Relaxed structures: Pnma NiGe(001) on I41/a HfGeO4(001)

4 cells of NiGe(001) on 3 of HfGeO4(001), with [010] along [110]; the film is strained by +0.0% and −3.3% in the plane and +2.4% along its normal. The learned potential PET-MAD placed the film on the substrate, for up to three pairs of terminations. DFT then relaxed up to 6 Å on each side of the interface, with the rest of the substrate held and the rest of the film rigid, and the same atoms of each slab alone.

The interface (53 Ge, 21 Hf, 32 Ni and 84 O atoms), relaxed in r2SCAN+rVV10:
190
Lattice="4.8456 4.8456 0 -9.6912 4.8456 0 0 0 43.2" pbc="T T F"
O 1.048 1.24 6.681
O -5.896 3.604 6.682
O -1.05 3.604 6.682
O -3.797 6.085 6.681
O 1.049 6.085 6.681
O -5.896 8.45 6.682
Ge -4.845 4.843 7.401
Ge 0 4.843 7.401
Ge -4.845 9.689 7.401
Hf -2.424 2.421 7.657
Hf 2.422 2.421 7.657
Hf -2.424 7.267 7.657
O -1.242 0.878 8.351
O -3.602 3.966 8.35
O 1.244 3.966 8.35
O -6.088 5.724 8.351
O -1.242 5.724 8.351
O -3.602 8.812 8.35
O 1.32 1.579 9.373
O -6.166 3.266 9.373
O -1.321 3.266 9.373
O -3.525 6.425 9.373
O 1.32 6.425 9.373
O -6.166 8.111 9.373
Ge -4.846 2.422 10.189
Ge 0 2.422 10.189
Hf -7.268 4.844 10.185
Hf -2.423 4.844 10.185
Hf 2.423 4.844 10.185
Ge -4.846 7.268 10.189
O -0.841 1.115 11.04
O -4.003 3.731 11.04
O 0.842 3.731 11.04
O -5.686 5.961 11.04
O -0.841 5.961 11.04
O -4.003 8.576 11.04
O -6.43 3.724 11.954
O -1.584 3.724 11.954
O 3.261 3.724 11.954
O -8.107 5.968 11.954
O -3.261 5.967 11.954
O 1.584 5.968 11.954
Hf 0 0 12.818
Ge -2.423 2.423 12.818
Ge 2.423 2.423 12.818
Hf -4.846 4.846 12.818
Hf 0 4.846 12.818
Ge -2.423 7.268 12.818
O -1.122 1.584 13.681
O -3.724 3.261 13.681
O 1.122 3.261 13.681
O -5.967 6.43 13.681
O -1.122 6.43 13.681
O -3.724 8.107 13.681
O -5.967 4.007 14.567
O -1.122 4.007 14.567
O 3.724 4.007 14.567
O -8.569 5.684 14.567
O -3.724 5.684 14.567
O 1.122 5.684 14.567
Hf -4.846 2.423 15.431
Hf 0 2.423 15.431
Ge -7.268 4.846 15.431
Ge -2.423 4.846 15.431
Ge 2.423 4.846 15.431
Hf -4.846 7.268 15.431
O -1.584 1.301 16.294
O -3.261 3.545 16.294
O 1.584 3.545 16.294
O -6.43 6.147 16.294
O -1.584 6.147 16.294
O -3.261 8.39 16.294
O 0.839 1.301 17.18
O -5.684 3.545 17.18
O -0.839 3.545 17.18
O -4.007 6.147 17.18
O 0.839 6.147 17.18
O -5.684 8.39 17.18
Ge 0 0 18.044
Hf -2.423 2.423 18.044
Hf 2.423 2.423 18.044
Ge -4.846 4.846 18.044
Ge 0 4.846 18.044
Hf -2.423 7.268 18.044
O -1.295 0.829 18.909
O -3.545 4.006 18.891
O 1.303 3.995 18.89
O -6.138 5.688 18.919
O -1.303 5.686 18.891
O -3.552 8.859 18.919
O 1.309 1.575 19.835
O -6.159 3.291 19.805
O -1.299 3.257 19.798
O -3.563 6.43 19.807
O 1.297 6.401 19.768
O -6.143 8.1 19.852
Ge -4.836 2.436 20.6
Hf -2.417 4.858 20.629
Ge -0.004 2.408 20.667
Hf 2.419 4.822 20.672
Hf -7.277 4.867 20.73
Ge -4.848 7.255 20.711
O -3.929 3.677 21.449
O -0.871 1.127 21.523
O 0.809 3.752 21.465
O -0.855 6.008 21.454
O -5.682 5.949 21.571
O -3.994 8.554 21.569
O -1.595 3.74 22.448
O -3.265 6.019 22.412
O 1.57 5.979 22.397
O -6.347 3.656 22.492
O 3.26 3.649 22.6
O -8.152 6.027 22.576
Hf -0.035 4.901 23.133
Hf -4.738 4.794 23.191
Ge -2.321 2.345 23.259
Hf -4.869 9.655 23.304
Ge -2.444 7.277 23.367
Ge 2.277 2.494 23.686
O -3.671 3.175 24.136
O -1.117 1.506 24.165
O 0.971 3.637 24.166
O -1.318 6.173 24.218
O -3.463 8.345 24.285
O -4.988 5.774 24.761
Ge -3.711 2.619 26.036
Ge -7.348 6.337 25.996
Ge -5.347 8.887 25.976
Ge -1.41 5.236 26.114
Ni -7.775 4.008 26.524
Ni -1.48 2.89 26.641
Ni -5.088 6.49 26.576
Ni 0.872 5.225 26.656
Ni 0.381 1.056 27.224
Ni -3.359 4.562 27.252
Ni -0.786 7.124 27.288
Ni 2.681 3.333 27.393
Ge -5.689 4.524 27.744
Ge 2.924 5.679 27.756
Ge -3.114 6.883 27.753
Ge 0.433 3.293 27.892
Ge -8.243 4.664 28.826
Ge -2.172 3.469 28.894
Ge 0.276 5.888 28.914
Ge -5.726 7.057 28.866
Ni -4.487 3.369 29.51
Ni 4.001 4.549 29.531
Ni -2.052 5.785 29.529
Ni 1.613 2.128 29.551
Ni -2.625 1.529 30.137
Ni -6.303 5.137 30.1
Ni -3.831 7.596 30.134
Ni -0.227 3.94 30.159
Ge -0.324 1.625 30.822
Ge 2.087 4.062 30.825
Ge -3.988 5.282 30.808
Ge -1.542 7.696 30.826
Ge -3.779 2.652 31.8
Ge -1.356 5.075 31.8
Ge -7.413 6.286 31.8
Ge -4.99 8.709 31.8
Ni -1.481 2.78 32.5
Ni -7.538 3.991 32.5
Ni 0.942 5.203 32.5
Ni -5.115 6.414 32.5
Ni 0.347 0.951 33.089
Ni 2.77 3.373 33.089
Ni -3.287 4.585 33.089
Ni -0.864 7.008 33.089
Ge 0.477 3.245 33.743
Ge -5.58 4.456 33.743
Ge 2.9 5.667 33.743
Ge -3.157 6.879 33.743
Ge -2.17 3.47 34.817
Ge -8.227 4.681 34.817
Ge 0.253 5.893 34.817
Ge -5.804 7.104 34.817
Ni 1.608 2.117 35.421
Ni -4.449 3.328 35.421
Ni 4.031 4.54 35.421
Ni -2.026 5.751 35.421
Ni -2.601 1.478 35.954
Ni -0.178 3.901 35.954
Ni -6.235 5.112 35.954
Ni -3.812 7.535 35.954
Ge -0.358 1.658 36.567
Ge 2.065 4.08 36.567
Ge -3.992 5.292 36.567
Ge -1.57 7.715 36.567

The strained slab of Pnma NiGe(001) alone (32 Ge and 32 Ni atoms), relaxed in r2SCAN+rVV10:
64
Lattice="4.8456 4.8456 0 -9.6912 4.8456 0 0 0 24" pbc="T T F"
Ge -1.012 4.752 6.63
Ge -4.654 8.397 6.657
Ge -3.845 2.741 6.775
Ge -7.53 6.426 6.82
Ni -1.575 2.644 7.42
Ni 1.096 5.319 7.419
Ni -7.37 4.172 7.476
Ni -5.276 6.267 7.475
Ni 0.243 0.739 7.895
Ni 3.003 3.497 7.893
Ni -3.019 4.721 7.859
Ni -0.983 6.76 7.856
Ge 0.577 3.166 8.392
Ge -5.321 4.217 8.473
Ge -3.206 6.946 8.534
Ge 2.925 5.661 8.723
Ge -2.115 3.468 9.606
Ge -8.188 4.673 9.635
Ge 0.273 5.862 9.604
Ge -5.775 7.085 9.636
Ni 1.622 2.122 10.274
Ni 4.078 4.511 10.344
Ni -2.006 5.747 10.287
Ni -4.398 3.299 10.355
Ni -2.603 1.499 10.91
Ni -0.172 3.919 10.888
Ni -6.232 5.129 10.883
Ni -3.804 7.549 10.892
Ge -0.288 1.625 11.587
Ge 2.118 4.03 11.588
Ge -3.93 5.257 11.582
Ge -1.513 7.671 11.581
Ge -3.731 2.622 12.572
Ge -1.309 5.045 12.572
Ge -7.366 6.256 12.572
Ge -4.943 8.679 12.572
Ni -1.433 2.75 13.271
Ni -7.49 3.961 13.271
Ni 0.989 5.173 13.271
Ni -5.067 6.384 13.271
Ni 0.395 0.921 13.86
Ni 2.818 3.344 13.86
Ni -3.239 4.555 13.86
Ni -0.817 6.978 13.86
Ge 0.525 3.215 14.514
Ge -5.532 4.426 14.514
Ge 2.947 5.637 14.514
Ge -3.11 6.849 14.514
Ge -2.122 3.44 15.588
Ge -8.179 4.651 15.588
Ge 0.301 5.863 15.588
Ge -5.756 7.074 15.588
Ni 1.655 2.087 16.192
Ni -4.402 3.298 16.192
Ni 4.078 4.51 16.192
Ni -1.979 5.721 16.192
Ni -2.553 1.448 16.725
Ni -0.13 3.871 16.725
Ni -6.187 5.082 16.725
Ni -3.765 7.505 16.725
Ge -0.311 1.628 17.339
Ge 2.112 4.051 17.339
Ge -3.945 5.262 17.339
Ge -1.522 7.685 17.339
